Relaxed structures: F-43m GaP(110) on Pm-3m SrTiO3(110)

3 cells of GaP(110) on 3 of SrTiO3(110), with [1-1-2] along [1-11]; the film is strained by +1.5% and +1.5% in the plane and −0.6% along its normal. The learned potential PET-MAD placed the film on the substrate, for up to three pairs of terminations. DFT then relaxed up to 6 Å on each side of the interface, with the rest of the substrate held and the rest of the film rigid, and the same atoms of each slab alone.

The interface (30 Ga, 63 O, 30 P, 21 Sr and 21 Ti atoms), relaxed in r2SCAN+rVV10:
165
Lattice="3.902 5.5182 0 -7.804 5.5182 0 0 0 51.2" pbc="T T F"
O -5.85 4.438 6.712
O -1.948 4.438 6.712
O 1.954 4.438 6.712
O 0.002 2.602 7.617
O -3.9 8.12 7.617
O 0.002 8.12 7.617
Ti -1.95 3.034 7.74
Ti 1.952 3.034 7.74
Ti -1.95 8.552 7.74
Sr 0.002 0.075 7.794
Sr -3.901 5.593 7.794
Sr 0.001 5.593 7.794
O -5.852 6.721 9.03
O -1.95 6.721 9.03
O 1.952 6.721 9.03
O -1.952 3.964 9.29
O 1.951 3.964 9.29
O -1.952 9.482 9.29
O -3.902 5.501 10.525
O 0 5.502 10.525
Ti -5.851 5.583 10.518
Ti -1.949 5.583 10.518
Ti 1.953 5.583 10.518
O -3.902 11.02 10.525
Sr -3.901 2.793 10.564
Sr 0.001 2.793 10.564
Sr -3.901 8.312 10.564
O -1.951 1.38 11.91
O -5.853 4.139 11.91
O -1.951 4.139 11.91
O 1.951 4.139 11.91
O -5.853 6.898 11.91
O -1.951 6.898 11.91
Sr 0 0 13.29
O -3.902 2.759 13.29
Ti -1.951 2.759 13.29
O 0 2.759 13.29
Ti 1.951 2.759 13.29
Sr -3.902 5.518 13.29
Sr 0 5.518 13.29
O -3.902 8.277 13.29
Ti -1.951 8.277 13.29
O -1.951 1.38 14.669
O -5.853 4.139 14.669
O -1.951 4.139 14.669
O 1.951 4.139 14.669
O -5.853 6.898 14.669
O -1.951 6.898 14.669
O 0 0 16.049
Sr -3.902 2.759 16.049
Sr 0 2.759 16.049
Ti -5.853 5.518 16.049
O -3.902 5.518 16.049
Ti -1.951 5.518 16.049
O 0 5.518 16.049
Ti 1.951 5.518 16.049
Sr -3.902 8.277 16.049
O -1.951 1.38 17.429
O -5.853 4.139 17.429
O -1.951 4.139 17.429
O 1.951 4.139 17.429
O -5.853 6.898 17.429
O -1.951 6.898 17.429
Sr 0 0 18.808
O -3.902 2.759 18.808
Ti -1.951 2.759 18.808
O 0 2.759 18.808
Ti 1.951 2.759 18.808
Sr -3.902 5.518 18.808
Sr 0 5.518 18.808
O -3.902 8.277 18.808
Ti -1.951 8.277 18.808
O -5.84 4.197 20.178
O -1.973 4.168 20.22
O 1.956 4.162 20.213
O -1.95 1.417 20.295
O -5.872 6.964 20.311
O -1.93 6.963 20.306
Sr -0.013 2.76 21.491
Ti -5.822 5.52 21.542
Ti 1.943 5.501 21.538
Sr -3.864 8.291 21.501
Sr 0.009 8.26 21.469
Ti -1.961 5.546 21.563
O -0.017 5.459 21.615
O -3.895 5.601 21.604
O -3.898 11.008 21.642
O -1.789 9.441 22.841
O -2.107 3.995 22.959
O 1.898 4.064 22.985
O -5.852 6.647 23.233
O -1.883 6.698 23.227
O 1.857 6.704 23.173
O -0.103 2.631 24.208
Ti -1.968 2.73 24.222
Sr -0.01 5.396 24.242
Ti -5.803 8.25 24.215
O -3.874 8.273 24.173
Sr -3.882 10.937 24.189
Sr -3.823 5.527 24.343
Ti -1.876 8.372 24.296
O 0.005 8.012 24.615
O -5.732 4.473 25.406
O -1.94 4.164 25.721
O 1.772 3.362 25.896
P -0.215 0.556 27.114
P -2.832 7.628 27.072
P -1.251 4.211 27.192
Ga -6.263 4.448 27.202
Ga 0.672 2.742 27.268
Ga -0.978 6.485 27.689
P -4.716 5.005 28.988
Ga -2.718 3.738 29.055
Ga 2.582 5.552 29.084
Ga -4.044 7.276 29.07
P 1.927 3.269 29.155
P 0.657 6.952 29.19
P -0.049 0.481 31.014
Ga 0.573 2.772 31.008
P -1.371 4.164 30.972
Ga -5.939 4.577 30.979
Ga -0.759 6.456 31.039
P -2.702 7.801 30.974
P 1.882 3.229 32.905
Ga -2.684 3.685 32.905
P -4.621 5.069 32.905
Ga 2.518 5.525 32.905
P 0.581 6.908 32.905
Ga -3.985 7.364 32.905
P -0.069 0.47 34.814
Ga 0.567 2.765 34.814
P -1.37 4.149 34.814
Ga -5.936 4.605 34.814
Ga -0.733 6.444 34.814
P -2.67 7.828 34.814
P 1.882 3.229 36.723
Ga -2.684 3.685 36.723
P -4.621 5.069 36.723
Ga 2.518 5.525 36.723
P 0.581 6.908 36.723
Ga -3.985 7.364 36.723
P -0.069 0.47 38.632
Ga 0.567 2.765 38.632
P -1.37 4.149 38.632
Ga -5.936 4.605 38.632
Ga -0.733 6.444 38.632
P -2.67 7.828 38.632
Ga -2.695 3.678 40.518
Ga 2.508 5.517 40.518
Ga -3.996 7.356 40.518
P 1.862 3.219 40.551
P -4.641 5.058 40.551
P 0.561 6.897 40.551
P -0.064 0.464 42.44
P -1.365 4.143 42.44
P -2.665 7.821 42.44
Ga 0.569 2.757 42.512
Ga -5.935 4.597 42.512
Ga -0.732 6.436 42.512
Ga -3.041 3.548 43.944
Ga 2.161 5.388 43.944
Ga -4.342 7.227 43.944
P 1.749 3.171 44.532
P -4.754 5.011 44.532
P 0.448 6.85 44.532

The strained slab of F-43m GaP(110) alone (30 Ga and 30 P atoms), relaxed in r2SCAN+rVV10:
60
Lattice="3.902 5.5182 0 -7.804 5.5182 0 0 0 30.72" pbc="T T F"
P -0.186 0.419 6.595
P -1.484 4.1 6.596
P -2.787 7.778 6.598
Ga 0.227 2.636 7.186
Ga -6.277 4.475 7.186
Ga -1.074 6.318 7.186
Ga -2.667 3.688 8.618
Ga 2.536 5.525 8.618
Ga -3.968 7.365 8.62
P 1.902 3.231 8.691
P -4.602 5.071 8.692
P 0.603 6.912 8.691
P -0.073 0.47 10.579
Ga 0.571 2.767 10.612
P -1.373 4.149 10.579
Ga -5.933 4.606 10.612
Ga -0.729 6.446 10.611
P -2.673 7.827 10.58
P 1.897 3.238 12.497
Ga -2.669 3.694 12.497
P -4.606 5.078 12.497
Ga 2.534 5.534 12.497
P 0.597 6.917 12.497
Ga -3.97 7.373 12.497
P -0.054 0.479 14.406
Ga 0.582 2.774 14.406
P -1.354 4.158 14.406
Ga -5.921 4.614 14.406
Ga -0.718 6.453 14.406
P -2.655 7.837 14.406
P 1.897 3.238 16.315
Ga -2.669 3.694 16.315
P -4.606 5.078 16.315
Ga 2.534 5.534 16.315
P 0.597 6.917 16.315
Ga -3.97 7.373 16.315
P -0.054 0.479 18.224
Ga 0.582 2.774 18.224
P -1.354 4.158 18.224
Ga -5.921 4.614 18.224
Ga -0.718 6.453 18.224
P -2.655 7.837 18.224
P 1.877 3.227 20.144
Ga -2.68 3.686 20.11
P -4.626 5.067 20.144
Ga 2.523 5.526 20.11
P 0.577 6.906 20.144
Ga -3.98 7.365 20.11
P -0.049 0.472 22.032
P -1.349 4.151 22.032
P -2.65 7.83 22.032
Ga 0.584 2.766 22.104
Ga -5.919 4.606 22.104
Ga -0.717 6.445 22.104
Ga -3.026 3.557 23.536
Ga 2.177 5.397 23.536
Ga -4.327 7.236 23.536
P 1.764 3.18 24.125
P -4.739 5.019 24.125
P 0.464 6.859 24.125
